Relaxed structures from a DFT study of these cases:
- a Ga vacancy with added 3 H near the interface of amorphous Al2O3 on amorphous InGaZnO4
- a Ga vacancy near the interface of amorphous Al2O3 on amorphous InGaZnO4

They can include metastable forms and reference structures, such as a clean host or a free molecule. Learned potentials proposed many of the starting structures, and made any amorphous part.

A periodic cell (Al52Ga19H3In20O158Zn20, charge +4, net moment 2 μB), relaxed in r2SCAN:
272
Lattice="11 0 0 0 11 0 0 0 25.6374" pbc="T T T"
Ga 8.237 3.72 0.088
O 7.562 9.465 0.198
O 0.251 9.891 0.217
In 2.588 3.954 0.488
Zn 3.486 0.535 0.644
O 5.695 7.191 0.631
Zn 6.82 0.152 0.697
In 9.397 9.074 1.022
O 5.806 3.212 1.144
O 8.993 5.186 1.149
Ga 5.681 5.307 1.053
In 3.583 7.527 1.053
O 1.401 7.717 1.12
In 0.009 6.13 1.187
O 3.835 5.391 1.32
O 3.02 2.18 1.644
Zn 0.064 2.865 1.582
O 9.105 2.976 1.6
O 3.326 9.833 1.606
O 0.275 0.955 1.684
Zn 1.452 9.637 1.798
O 0.939 4.44 2.192
O 5.788 0.269 2.379
O 8.765 10.591 2.442
Ga 5.8 2.11 2.544
O 9.643 7.498 2.492
O 6.401 5.547 2.832
Zn 8.439 5.819 2.997
Ga 10.345 0.257 3.089
O 4.304 7.706 3.064
Ga 2.858 1.992 3.447
Zn 8.882 2.857 3.545
O 0.397 9.709 3.469
In 4.253 9.876 3.497
O 1.039 6.679 3.669
O 7.189 2.07 3.764
O 4.613 2.665 3.885
Zn 4.987 4.686 3.924
Ga 10.738 7.956 3.927
Ga 1.325 4.844 3.977
In 7.362 10.891 4.1
O 2.911 0.358 4.249
O 9.429 4.534 4.23
Zn 2.863 7.095 4.193
In 6.038 7.318 4.241
O 1.677 2.988 4.403
O 10.121 1.458 4.471
O 6.004 9.379 4.499
O 3.217 5.179 4.553
O 7.953 6.852 4.912
Zn 1.568 10.136 5.031
O 2.928 8.787 5.104
O 8.787 10.038 5.421
Ga 5.772 2.413 5.46
O 6.215 4.222 5.48
Zn 0.167 2.91 5.681
O 10.687 8.121 5.733
O 6.678 0.915 5.934
O 0.867 4.882 5.909
In 8.353 4.959 5.92
O 5.12 6.8 6.097
In 2.811 3.997 6.321
In 9.784 0.503 6.451
In 8.683 8.194 6.478
O 4.213 2.329 6.599
Zn 0.328 6.537 6.697
O 0.854 10.723 6.755
In 3.887 8.246 6.863
Zn 2.787 0.874 7.02
O 9.8 2.572 7.064
O 1.573 2.493 7.207
Zn 5.77 5.324 7.217
O 9.429 6.29 7.311
O 4.208 10.344 7.273
O 1.75 7.654 7.626
In 6.409 10.771 7.611
O 7.51 4.366 7.738
O 7.081 8.768 7.696
Ga 0.865 9.285 7.938
O 4.04 4.522 7.982
O 8.484 0.366 8.131
In 8.113 2.5 8.503
Ga 4.457 2.577 8.523
O 6.119 1.772 8.672
In 0.268 3.003 8.789
O 10.218 9.064 8.752
Zn 8.645 5.492 8.944
O 4.211 8.213 8.975
O 3.378 1.077 9.091
O 6.019 5.972 9.241
Ga 3.937 10.137 9.165
O 2.036 9.713 9.395
In 6.338 8.016 9.475
Zn 2.277 7.54 9.57
O 10.995 1.152 9.703
O 9.45 3.783 9.671
Ga 4.432 5.212 9.712
O 5.74 10.231 9.825
O 1.668 3.927 10.034
In 9.432 10.86 9.958
Zn 1.72 0.5 10.096
O 8.482 7.093 10.127
O 4.505 3.431 10.277
Ga 10.132 7.97 10.309
O 0.597 6.91 10.488
Zn 6.167 1.078 10.558
O 8.092 1.412 10.586
O 3.362 6.32 10.729
Ga 2.928 3.021 11.155
O 9.91 9.451 11.443
O 2.261 1.403 11.705
In 9.104 2.811 11.698
In 1.061 5.218 11.653
Zn 7.838 6.246 11.744
O 6.028 7.498 11.668
Ga 4.18 7.472 11.921
O 3.535 9.298 11.869
O 5.144 1.367 12.164
O 10.937 3.418 12.355
O 8.119 4.548 12.369
H 6.488 8.019 12.436
O 2.734 4.207 12.535
Zn 4.656 10.61 12.587
O 10.142 0.825 12.855
Ga 0.902 1.486 12.92
O 8.507 7.59 13.139
Ga 10.524 9.904 13.207
Ga 2.334 8.962 13.33
O 0.589 8.312 13.448
O 7.508 8.399 13.444
O 3.325 7.255 13.477
Ga 5.907 2.102 13.645
O 0.292 5.622 13.611
O 7.758 2.221 13.659
O 1.388 10.708 13.73
H 6.806 9.947 13.799
O 5.804 3.935 13.882
Zn 3.939 4.494 13.885
Al 7.703 4.118 14.036
O 6.048 10.504 14.033
Al 10.991 3.974 14.167
O 0.954 2.49 14.392
Al 0.463 7.005 14.661
O 9.554 10.03 14.783
In 9.224 1.168 14.895
O 9.354 3.701 14.877
O 7.454 5.625 15
O 3.151 9.288 15.007
H 7.908 8.64 15.182
O 5.237 1.605 15.348
O 4.033 5.677 15.431
Al 3.67 7.519 15.355
O 5.543 7.564 15.425
Al 1.95 10.49 15.515
O 1.898 6.809 15.637
Al 6.028 0.074 15.748
O 3.035 3.466 15.772
Al 5.791 5.788 15.79
O 10.101 7.288 15.77
O 0.612 4.286 16.039
Al 1.384 2.519 16.115
Al 2.345 5.122 16.125
O 8.02 8.427 16.144
O 7.693 0.395 16.215
Al 8.524 6.491 16.158
O 2.274 1.009 16.251
Al 9.927 9.052 16.274
O 0.618 9.644 16.314
O 10.522 1.88 16.527
Al 4.558 2.867 16.454
Al 9.775 3.565 16.721
O 5.731 4.195 16.756
O 5.414 9.827 16.788
Al 6.338 8.257 16.88
O 8.93 5.114 17.202
O 8.028 2.817 17.266
O 6.848 6.446 17.313
O 3.853 7.709 17.361
Al 7.26 4.348 17.632
Al 7.823 1.172 17.808
O 2.757 10.24 17.754
O 4.272 2.006 17.934
O 2.452 5.242 17.874
Al 4.162 9.335 17.922
O 1.537 2.591 18.034
Al 1.069 9.628 18.032
Al 2.644 1.078 18.141
O 10.073 9.125 18.273
Al 2.677 6.894 18.409
O 10.31 3.514 18.52
O 6.41 0.541 18.648
Al 10.847 1.785 18.633
O 1.315 7.99 18.562
O 6.691 8.54 18.64
O 9.269 0.821 18.735
Al 1.123 4.301 18.692
O 0.809 0.203 18.801
O 0.092 5.75 18.881
Al 7.198 6.846 19.134
Al 9.429 5.06 19.224
Al 10.681 7.438 19.23
O 7.452 4.786 19.33
O 8.935 6.889 19.281
Al 5.074 1.538 19.485
Al 9.454 10.28 19.563
O 4.545 9.364 19.68
Al 6.353 9.987 19.8
O 3.348 0.897 19.887
O 3.418 6.753 19.995
O 5.924 6.429 20.309
O 0.429 1.913 20.423
O 5.952 2.856 20.409
O 1.863 4.241 20.358
O 7.988 10.132 20.461
Al 0.93 0.192 20.691
Al 6.132 4.67 20.771
Al 4.819 7.777 20.776
O 2.036 9.767 20.814
O 5.601 0.392 20.922
O 9.74 4.712 20.937
O 0.099 7.49 20.951
O 10.427 10.301 20.997
Al 3.712 10.464 20.966
Al 2.924 5.471 21.1
Al 1.26 2.993 21.48
O 6.191 8.794 21.466
Al 6.565 1.752 21.743
O 4.364 4.576 21.65
Al 0.034 5.797 21.798
Al 1.643 8.173 21.75
O 3.586 8.304 22.006
Al 7.61 9.591 22.105
O 8.223 2.321 22.238
O 1.797 6.301 22.166
O 7.164 4.851 22.278
Al 8.856 4.176 22.397
O 0.948 0.447 22.503
O 2.656 2.439 22.488
O 0.419 3.992 22.624
Al 10.587 10.19 22.814
O 3.842 10.945 22.754
Al 4.11 3.344 22.901
O 9.059 9.048 22.954
O 7.094 0.106 23.074
O 5.573 2.341 23.116
O 9.785 5.981 23.05
Al 2.416 0.84 23.289
O 0.746 8.835 23.255
O 5.024 6.498 23.552
Al 4.131 7.959 23.624
Al 8.446 1.36 23.747
Al 6.559 5.777 23.669
Al 5.348 10.868 23.703
Al 9.277 7.457 23.757
O 9.921 0.436 24.131
O 9.278 3.68 24.166
O 7.581 7.152 24.194
O 5.365 9.162 24.222
Al 0.059 3.934 24.312
O 4.038 3.458 24.668
O 2.824 8.077 24.762
O 2.088 0.52 24.947
Al 5.663 2.618 25.019
Al 1.034 8.382 24.991
O 6.649 4.627 25.069
O 5.176 0.796 25.232
O 7.492 1.942 25.168
O 0.992 5.109 25.232
O 10.253 7.621 25.244
Al 6.542 8.219 25.161
O 0.488 2.535 25.289
Al 0.358 0.716 25.435

A periodic cell (Al52Ga19H3In20O158Zn20, charge +4, net moment 2 μB), relaxed in r2SCAN:
272
Lattice="11 0 0 0 11 0 0 0 25.6374" pbc="T T T"
Ga 8.223 3.737 0.092
O 7.561 9.472 0.202
O 0.25 9.895 0.21
In 2.575 3.95 0.49
Zn 3.49 0.531 0.648
O 5.666 7.186 0.583
Zn 6.817 0.157 0.71
In 9.396 9.081 1.025
O 5.809 3.225 1.146
O 8.975 5.198 1.149
Ga 5.665 5.31 1.056
In 3.571 7.532 1.05
O 1.396 7.721 1.109
In 0.001 6.134 1.195
O 3.818 5.395 1.31
O 3.021 2.177 1.643
Zn 0.048 2.866 1.592
O 9.093 2.986 1.6
O 3.317 9.831 1.607
O 0.264 0.956 1.686
Zn 1.442 9.639 1.8
O 0.93 4.44 2.183
O 5.769 0.274 2.377
O 8.75 10.599 2.436
Ga 5.784 2.116 2.543
O 9.627 7.501 2.487
O 6.378 5.561 2.832
Zn 8.413 5.83 3.002
Ga 10.331 0.259 3.092
O 4.295 7.705 3.062
Ga 2.846 1.988 3.447
Zn 8.863 2.867 3.547
O 0.378 9.706 3.461
In 4.232 9.874 3.507
O 1.023 6.676 3.646
O 7.175 2.071 3.76
O 4.598 2.668 3.882
Zn 4.974 4.691 3.938
Ga 10.721 7.95 3.925
Ga 1.31 4.842 3.973
In 7.35 10.893 4.102
O 9.399 4.547 4.226
Zn 2.847 7.089 4.185
O 2.887 0.354 4.255
In 6.011 7.323 4.274
O 1.652 2.985 4.382
O 10.097 1.462 4.468
O 5.988 9.386 4.497
O 3.198 5.176 4.554
O 7.929 6.858 4.92
Zn 1.538 10.123 5.037
O 2.904 8.779 5.101
O 8.776 10.042 5.423
Ga 5.758 2.414 5.457
O 6.2 4.223 5.485
Zn 0.148 2.895 5.672
O 10.67 8.11 5.725
O 6.66 0.911 5.928
O 0.843 4.876 5.897
In 8.328 4.958 5.925
O 5.091 6.805 6.127
In 2.774 3.98 6.321
In 9.759 0.518 6.461
In 8.672 8.2 6.486
O 4.195 2.316 6.582
Zn 0.316 6.529 6.703
O 0.81 10.711 6.749
In 3.823 8.231 6.885
Zn 2.781 0.858 6.989
O 9.763 2.602 7.053
O 1.542 2.446 7.169
Zn 5.741 5.33 7.259
O 9.42 6.29 7.304
O 4.175 10.325 7.279
O 1.713 7.665 7.635
In 6.378 10.768 7.605
O 7.048 8.766 7.688
O 7.477 4.397 7.755
O 4.013 4.506 7.952
Ga 0.828 9.297 7.955
O 8.463 0.367 8.136
In 8.086 2.505 8.493
Ga 4.435 2.572 8.501
O 6.103 1.755 8.646
In 0.273 3.087 8.775
O 10.18 9.06 8.763
Zn 8.663 5.495 8.936
O 4.135 8.212 9.009
O 3.388 1.073 9.092
Ga 3.886 10.138 9.183
O 5.887 5.962 9.295
In 6.274 7.997 9.441
O 1.981 9.763 9.399
Zn 2.191 7.542 9.598
O 10.926 1.232 9.715
O 9.393 3.784 9.669
Ga 4.263 5.178 9.706
O 1.674 4.142 9.806
O 5.699 10.227 9.833
Zn 1.68 0.618 10.007
In 9.42 10.859 9.965
O 8.44 7.092 10.104
O 4.548 3.421 10.223
Ga 10.108 7.95 10.326
Zn 6.154 1.051 10.536
O 0.573 6.918 10.546
O 8.059 1.397 10.605
O 3.28 6.311 10.787
Ga 3.527 2.654 11.539
O 9.87 9.433 11.452
In 9.125 2.818 11.644
In 1.246 5.102 11.579
Zn 7.726 6.202 11.644
O 6.002 7.548 11.646
O 2.244 1.363 11.68
Ga 4.153 7.496 11.901
O 3.537 9.328 11.857
O 5.001 1.503 12.107
O 10.965 3.372 12.333
H 6.459 8.153 12.332
O 8.113 4.553 12.378
O 2.938 4.059 12.538
Zn 4.724 10.551 12.633
O 10.173 0.79 12.852
Ga 0.9 1.514 12.89
O 8.268 7.436 13.226
Ga 10.55 9.892 13.181
Ga 2.349 8.996 13.332
O 0.61 8.307 13.446
O 7.512 8.519 13.408
O 3.35 7.286 13.487
O 7.827 2.148 13.627
O 0.454 5.572 13.567
Ga 5.968 1.866 13.727
O 1.412 10.712 13.748
O 5.88 3.779 13.944
O 6.024 10.866 13.92
Al 7.711 3.968 13.992
Zn 4.03 4.396 13.987
Al 0.012 3.963 14.132
H 7.456 6.355 14.224
O 1.007 2.504 14.38
Al 0.507 6.97 14.618
O 9.355 3.75 14.848
O 9.621 9.973 14.784
In 9.225 1.07 14.877
O 7.453 5.693 14.956
O 3.171 9.293 15.024
H 7.994 8.722 15.175
Al 3.672 7.528 15.338
O 5.571 7.561 15.429
O 5.301 1.659 15.532
O 4.041 5.679 15.454
Al 1.971 10.5 15.515
O 1.913 6.81 15.644
Al 6.027 0.055 15.678
O 3.054 3.473 15.812
O 10.148 7.25 15.772
Al 5.73 5.838 15.96
Al 1.393 2.507 16.113
O 0.608 4.274 16.051
Al 2.332 5.124 16.135
O 8.072 8.428 16.125
O 7.706 0.301 16.204
O 2.295 1.006 16.283
Al 8.576 6.534 16.27
Al 10.005 9.031 16.274
O 0.67 9.639 16.346
O 10.524 1.861 16.481
Al 4.559 2.883 16.552
Al 9.787 3.537 16.682
O 5.423 9.823 16.748
O 5.744 4.24 16.837
Al 6.391 8.313 16.856
O 8.021 2.739 17.227
O 8.876 5.053 17.157
O 6.888 6.499 17.3
O 3.888 7.693 17.369
Al 7.285 4.233 17.687
Al 7.805 1.097 17.782
O 2.796 10.239 17.799
O 2.464 5.238 17.885
Al 4.203 9.328 17.921
O 4.229 2.069 18.045
O 1.514 2.586 18.041
Al 1.118 9.618 18.063
Al 2.639 1.073 18.183
O 10.105 9.099 18.282
Al 2.714 6.886 18.422
O 10.274 3.492 18.503
Al 10.833 1.774 18.635
O 1.341 7.964 18.565
O 6.713 8.565 18.628
O 6.383 0.524 18.653
O 9.268 0.785 18.71
Al 1.125 4.292 18.685
O 0.821 0.206 18.802
O 0.076 5.727 18.841
Al 7.203 6.869 19.124
Al 9.431 5.033 19.233
O 8.942 6.869 19.207
Al 10.698 7.419 19.207
O 7.476 4.757 19.342
Al 5.06 1.515 19.541
Al 9.463 10.258 19.563
O 4.564 9.343 19.688
Al 6.356 9.993 19.818
O 3.336 0.846 19.945
O 3.439 6.744 20.018
O 5.94 6.418 20.285
O 0.415 1.916 20.426
O 5.963 2.85 20.422
O 1.845 4.25 20.364
O 7.999 10.119 20.462
Al 0.932 0.196 20.69
Al 6.135 4.661 20.779
Al 4.844 7.76 20.8
O 1.986 9.727 20.78
O 5.639 0.386 20.948
O 9.745 4.713 20.942
O 0.084 7.463 20.935
O 10.424 10.312 21.002
Al 3.67 10.37 21
Al 2.925 5.463 21.11
Al 1.248 2.994 21.485
O 6.217 8.775 21.471
O 4.365 4.561 21.645
Al 1.614 8.166 21.742
Al 6.587 1.751 21.754
Al 0.036 5.79 21.809
O 3.594 8.384 21.985
Al 7.619 9.599 22.113
O 8.235 2.336 22.248
O 1.805 6.317 22.169
O 7.162 4.86 22.28
Al 8.855 4.191 22.41
O 0.964 0.438 22.497
O 2.646 2.449 22.492
O 0.42 4.004 22.632
Al 10.589 10.198 22.818
O 3.838 10.95 22.758
Al 4.112 3.333 22.901
O 9.775 5.986 23.047
O 9.065 9.053 22.961
O 7.115 0.116 23.083
O 5.571 2.325 23.119
O 0.738 8.83 23.248
Al 2.42 0.849 23.294
O 5.023 6.542 23.441
Al 4.131 8.001 23.61
Al 6.541 5.797 23.659
Al 5.354 10.901 23.696
Al 8.456 1.375 23.758
Al 9.271 7.461 23.763
O 9.933 0.45 24.129
O 9.277 3.69 24.175
O 7.571 7.163 24.19
O 5.371 9.188 24.214
Al 0.057 3.941 24.324
O 4.036 3.464 24.666
O 2.824 8.086 24.748
O 2.089 0.527 24.949
Al 5.662 2.628 25.024
Al 1.03 8.383 24.988
O 6.628 4.64 25.055
O 5.178 0.807 25.237
O 7.492 1.957 25.169
O 0.986 5.123 25.231
O 10.248 7.625 25.244
Al 6.538 8.238 25.157
O 0.496 2.544 25.296
Al 0.362 0.722 25.442

A periodic cell (Al52Ga19H3In20O158Zn20, charge +4, net moment 2 μB), relaxed in r2SCAN:
272
Lattice="11 0 0 0 11 0 0 0 25.6374" pbc="T T T"
O 7.556 9.496 0.233
O 0.246 9.919 0.242
Ga 8.27 3.75 0.294
In 2.567 3.949 0.513
O 5.636 7.192 0.579
Zn 6.918 0.268 0.653
Zn 3.524 0.519 0.654
Ga 5.68 5.321 1.047
In 9.391 9.084 1.05
O 8.954 5.326 1.052
In 10.935 6.138 1.14
In 3.547 7.519 1.089
O 1.37 7.72 1.131
O 5.855 3.251 1.154
O 3.83 5.383 1.362
O 3.111 2.178 1.65
O 9.077 2.647 1.572
Zn 10.974 2.9 1.624
O 3.315 9.831 1.636
O 0.425 0.978 1.745
Zn 1.438 9.64 1.831
O 0.928 4.472 2.172
O 5.812 0.274 2.353
Ga 5.738 2.112 2.522
O 9.635 7.535 2.526
O 8.799 10.595 2.475
O 6.394 5.607 2.83
Zn 8.432 5.819 2.892
Ga 10.373 0.312 3.071
O 4.311 7.727 3.102
Ga 2.835 1.988 3.438
Zn 8.825 2.887 3.455
O 0.391 9.732 3.502
In 4.261 9.9 3.516
O 1.048 6.723 3.729
O 7.122 2.119 3.765
O 4.579 2.702 3.877
Zn 4.96 4.724 3.872
Ga 1.329 4.881 3.956
Ga 10.718 7.98 3.962
In 7.376 10.93 4.079
O 9.38 4.553 4.186
Zn 2.868 7.133 4.249
O 2.923 0.381 4.308
In 6.044 7.357 4.296
O 1.658 3.014 4.361
O 10.094 1.465 4.484
O 6.001 9.436 4.549
O 3.215 5.208 4.573
O 7.944 6.924 4.984
Zn 1.562 10.13 5.048
O 2.955 8.817 5.172
Ga 5.793 2.46 5.395
O 6.2 4.274 5.452
O 8.695 10.052 5.522
Zn 0.134 2.926 5.622
O 10.688 8.167 5.774
O 6.738 1.001 5.923
O 0.849 4.879 5.894
In 8.33 5.007 5.881
O 5.153 6.852 6.183
In 2.787 3.979 6.301
In 9.798 0.521 6.439
O 4.234 2.334 6.577
In 8.684 8.216 6.572
Zn 0.356 6.548 6.681
O 0.846 10.722 6.777
In 3.866 8.246 6.949
Zn 2.818 0.859 6.972
O 1.568 2.445 7.143
O 9.797 2.61 7.052
Zn 5.74 5.296 7.198
O 9.461 6.295 7.293
O 4.29 10.332 7.366
In 6.443 10.758 7.484
O 7.473 4.447 7.736
O 1.749 7.658 7.67
O 4.041 4.543 7.947
O 7.077 8.804 7.868
Ga 0.836 9.275 7.946
O 8.487 0.394 8.119
In 8.085 2.526 8.412
Ga 4.453 2.554 8.483
O 6.117 1.71 8.633
In 0.292 3.095 8.729
O 10.178 9.055 8.762
Zn 8.715 5.532 8.911
O 3.386 1.073 9.08
O 4.192 8.222 9.06
Ga 3.924 10.153 9.265
O 2.003 9.759 9.399
O 5.921 5.866 9.543
O 9.397 3.805 9.607
In 6.282 8.021 9.618
Ga 4.195 5.151 9.72
Zn 2.195 7.6 9.658
O 10.926 1.276 9.756
O 1.667 4.173 9.778
In 9.432 10.877 9.925
Zn 1.675 0.62 9.966
O 8.404 7.053 10.135
O 4.526 3.388 10.21
O 5.587 10.25 10.249
Ga 10.048 7.927 10.327
Zn 6.182 1.15 10.533
O 8.087 1.426 10.594
O 0.553 6.958 10.576
O 3.232 6.298 10.807
Zn 7.067 5.831 11.216
O 9.909 9.474 11.439
Ga 3.535 2.613 11.55
In 9.104 2.924 11.547
In 1.268 5.148 11.551
O 2.202 1.376 11.652
O 6.004 7.469 11.703
Ga 4.212 7.435 11.946
O 3.554 9.257 11.879
O 5.007 1.505 12.114
O 10.93 3.398 12.325
O 8.002 4.601 12.284
Zn 5.119 10.326 12.306
O 2.915 4.033 12.526
Ga 0.875 1.598 12.848
O 10.167 0.799 12.941
O 8.878 7.361 12.948
Ga 10.699 9.948 13.094
O 7.967 8.09 13.285
Ga 2.418 8.999 13.329
O 3.333 7.234 13.516
O 0.636 8.338 13.483
O 7.779 2.194 13.571
O 0.452 5.599 13.566
Ga 5.939 1.84 13.692
O 1.412 10.723 13.74
Al 7.652 4.013 13.912
O 6.158 10.77 13.851
O 5.835 3.795 13.965
Zn 3.989 4.427 13.968
Al 10.995 4.001 14.114
H 7.112 6.399 14.261
O 0.979 2.538 14.368
H 8.612 9.901 14.399
Al 0.512 6.988 14.627
O 9.53 9.898 14.708
In 9.222 1.296 14.85
O 9.32 3.752 14.808
O 7.433 5.738 14.901
O 3.135 9.261 15.063
Al 3.652 7.503 15.335
H 7.83 8.52 15.254
O 5.575 7.508 15.418
O 5.28 1.579 15.468
O 4.005 5.659 15.491
Al 1.952 10.492 15.517
Al 6.05 10.987 15.604
O 1.884 6.808 15.689
O 10.083 7.256 15.745
O 3.029 3.459 15.812
Al 5.687 5.774 15.993
O 7.753 0.28 16.125
Al 1.376 2.513 16.1
O 0.572 4.285 16.05
Al 2.309 5.112 16.155
O 8.013 8.402 16.201
O 2.263 1.01 16.264
Al 8.529 6.501 16.289
O 0.553 9.698 16.307
Al 9.938 8.991 16.355
O 10.517 1.88 16.455
Al 4.544 2.818 16.5
Al 9.8 3.556 16.688
O 5.423 9.8 16.728
O 5.732 4.169 16.827
Al 6.286 8.237 16.916
O 8.838 5.02 17.126
O 8.022 2.7 17.19
O 6.84 6.442 17.311
O 3.92 7.688 17.377
Al 7.81 1.055 17.744
Al 7.269 4.172 17.696
O 2.743 10.221 17.727
O 2.454 5.236 17.9
Al 4.17 9.352 17.906
O 4.228 2.019 18.002
O 1.491 2.59 18.033
Al 1.069 9.624 18.035
Al 2.614 1.072 18.169
O 10.065 9.092 18.278
Al 2.705 6.893 18.421
O 10.246 3.483 18.507
O 1.31 7.966 18.522
O 6.391 0.494 18.612
O 6.693 8.516 18.645
O 9.269 0.767 18.685
Al 10.822 1.775 18.667
Al 1.125 4.288 18.71
O 0.808 0.203 18.792
O 0.059 5.714 18.825
Al 7.181 6.818 19.151
O 8.928 6.851 19.175
Al 10.691 7.397 19.223
O 7.48 4.731 19.339
Al 9.418 5.019 19.25
Al 5.066 1.504 19.52
Al 9.444 10.266 19.589
O 4.531 9.331 19.66
Al 6.335 9.959 19.816
O 3.291 0.86 19.91
O 3.401 6.745 20.021
O 5.902 6.37 20.283
O 0.411 1.914 20.424
O 5.979 2.802 20.435
O 1.827 4.245 20.381
O 7.975 10.134 20.465
Al 0.951 0.187 20.691
Al 6.107 4.615 20.814
Al 4.822 7.74 20.806
O 2.011 9.73 20.784
O 5.558 0.347 20.884
O 0.081 7.458 20.944
O 9.744 4.741 20.953
O 10.431 10.315 21.003
Al 3.703 10.415 20.986
Al 2.908 5.463 21.125
O 6.214 8.746 21.426
Al 1.242 2.979 21.507
O 4.345 4.546 21.632
Al 6.594 1.663 21.823
Al 0.029 5.792 21.849
Al 1.625 8.183 21.767
O 3.587 8.348 22.007
Al 7.577 9.616 22.128
O 8.249 2.36 22.241
O 1.788 6.312 22.189
O 7.159 4.878 22.287
Al 8.844 4.217 22.414
O 0.968 0.464 22.486
O 2.643 2.459 22.512
O 0.394 3.991 22.64
Al 10.575 10.238 22.841
O 3.835 10.954 22.756
Al 4.107 3.351 22.926
O 6.978 0.108 22.985
O 9.048 9.082 22.966
O 5.577 2.382 23.115
O 9.742 5.957 23.091
Al 2.424 0.85 23.303
O 0.738 8.866 23.254
O 5.002 6.5 23.441
Al 4.12 7.963 23.637
Al 6.537 5.798 23.687
Al 5.33 10.874 23.732
Al 9.245 7.476 23.774
Al 8.697 1.733 23.862
O 9.987 0.534 24.158
O 9.296 3.55 24.201
O 7.542 7.197 24.183
O 5.348 9.165 24.232
Al 0.085 3.933 24.345
O 4.041 3.494 24.686
O 2.809 8.073 24.771
O 2.113 0.511 24.956
Al 5.698 2.669 25.01
Al 1.022 8.408 25.004
O 6.653 4.632 25.061
O 5.178 0.832 25.233
O 7.481 1.967 25.159
O 0.994 5.148 25.209
O 10.251 7.672 25.223
Al 6.534 8.261 25.193
O 0.575 2.57 25.339
Al 0.417 0.743 25.503
